Relaxed structures from a DFT study of gaseous TaO2Cl; name: chlorodioxotantalum

They can include metastable forms and fragments. An ion may have rearranged or come apart. Learned potentials proposed many of the starting structures.

The neutral form of TaO2Cl (1 Cl, 2 O and 1 Ta atoms, singlet), relaxed in ωB97X-D3(BJ):
4
pbc="F F F"
Ta -0.241 -0.109 0.373
O 0.289 -1.681 -0.092
O -1.526 0.344 -0.681
Cl 1.478 1.446 0.401

The cation of TaO2Cl (1 Cl, 2 O and 1 Ta atoms, charge +1, doublet), relaxed in ωB97X-D3(BJ):
4
pbc="F F F"
Ta -0.271 -0.056 0.522
O 0.159 -1.585 -0.044
O -1.413 0.392 -0.851
Cl 1.524 1.249 0.373

The anion of TaO2Cl (1 Cl, 2 O and 1 Ta atoms, charge -1, doublet), relaxed in ωB97X-D3(BJ):
4
pbc="F F F"
Ta -0.02 -0.096 -0.307
O 0.232 -1.778 0.152
O -1.731 0.318 -0.376
Cl 1.518 1.555 0.531
